Relaxed point defects in NdSI (Pca21)

Each is one defect in a periodic cell, named by the atoms that it adds and removes. Nearby atoms may have rearranged, and its site needn't be the most stable one. Unless it was free, the lattice is the bulk crystal's, which may come from another functional.

P in place of one S atom (I16Nd16PS15, charge +1), relaxed in r2SCAN+rVV10:
48
Lattice="-7.295 -7.1329 7.0131 7.295 -7.1329 7.0131 -7.295 7.1329 7.0131" pbc="T T T"
I -0.614 -0.631 1.035
S 1.829 -3.279 3.271
I -2.929 -0.73 4.549
Nd -3.746 -4.702 4.818
Nd -0.169 -2.34 5.046
Nd 3.373 -4.814 5.103
Nd -3.938 2.307 5.115
S -1.759 -3.884 6.721
S 1.837 -3.188 6.79
S -5.449 3.941 6.808
P -5.353 -3.534 6.955
I -4.452 -5.75 7.837
I -0.964 -7.711 7.987
I 2.858 -6.463 8.048
I -7.903 -0.849 7.987
I -0.637 -0.713 8.076
I -4.331 0.664 8.062
Nd -7.045 2.312 8.519
Nd 0.218 -4.73 8.558
Nd -3.337 -2.398 8.669
Nd -7.326 -4.704 8.775
S -9.025 3.296 10.195
S 1.82 -10.262 10.261
S -1.794 -3.971 10.34
S 1.805 -3.239 10.319
S -9.261 -3.835 10.425
S -5.522 -3.153 10.375
I -2.958 -7.842 11.44
I -10.251 -0.646 11.54
I -6.61 0.686 11.533
I 0.688 -6.556 11.555
I -6.583 -6.396 11.578
I -2.921 -0.722 11.628
Nd -0.266 -9.682 12.073
Nd -3.883 -4.705 12.109
Nd -0.193 -2.343 12.075
Nd -7.537 -2.335 12.151
S -1.905 -11.102 13.849
S -9.088 -4.006 13.823
S -1.781 -3.901 13.787
S -5.471 -3.164 13.849
I -4.267 -6.386 15.036
Nd -3.379 -2.306 15.532
Nd -3.481 -9.471 15.603
Nd -7.022 -4.796 15.585
Nd -10.668 -2.548 15.629
S -9.128 -4.057 17.333
I -6.524 -6.406 18.542

P in place of one S atom (I16Nd16PS15, atomic moments summing to 0.5 μB), relaxed in r2SCAN+rVV10:
48
Lattice="-7.295 -7.1329 7.0131 7.295 -7.1329 7.0131 -7.295 7.1329 7.0131" pbc="T T T"
I -0.684 -0.678 1.019
S 1.822 -3.216 3.264
I -2.927 -0.718 4.534
Nd -3.819 -4.7 4.997
Nd 3.413 -4.765 5.063
Nd -0.2 -2.367 5.059
Nd -3.884 2.351 5.084
S -1.766 -3.926 6.773
P -5.46 -3.232 6.842
S 1.84 -3.196 6.787
S -5.454 3.933 6.792
I -0.73 -7.81 8.027
I 2.93 -6.443 8.038
I -4.375 -6.292 8.012
I -7.961 -0.766 8.019
I -0.684 -0.706 8.045
I -4.349 0.665 8.031
Nd 0.238 -4.756 8.571
Nd -7.142 -4.73 8.643
Nd -3.371 -2.417 8.626
Nd -7.052 2.35 8.551
S 1.82 -10.32 10.254
S -1.791 -3.958 10.329
S -9.169 -3.902 10.338
S -5.48 -3.187 10.347
S 1.821 -3.213 10.307
S -9.084 3.231 10.258
I -2.951 -7.829 11.52
I 0.725 -6.48 11.549
I -10.229 -0.664 11.548
I -6.582 0.7 11.534
I -6.585 -6.425 11.577
I -2.924 -0.703 11.574
Nd -0.254 -9.584 12.036
Nd -3.869 -4.752 12.085
Nd -7.521 -2.359 12.097
Nd -0.205 -2.352 12.079
S -1.857 -11.082 13.808
S -9.122 -3.921 13.811
S -1.793 -3.924 13.793
S -5.461 -3.201 13.81
I -4.327 -6.419 15.047
Nd -3.435 -9.499 15.588
Nd -7.066 -4.767 15.569
Nd -3.405 -2.359 15.56
Nd -10.72 -2.348 15.58
S -9.156 -3.956 17.272
I -6.561 -6.397 18.547
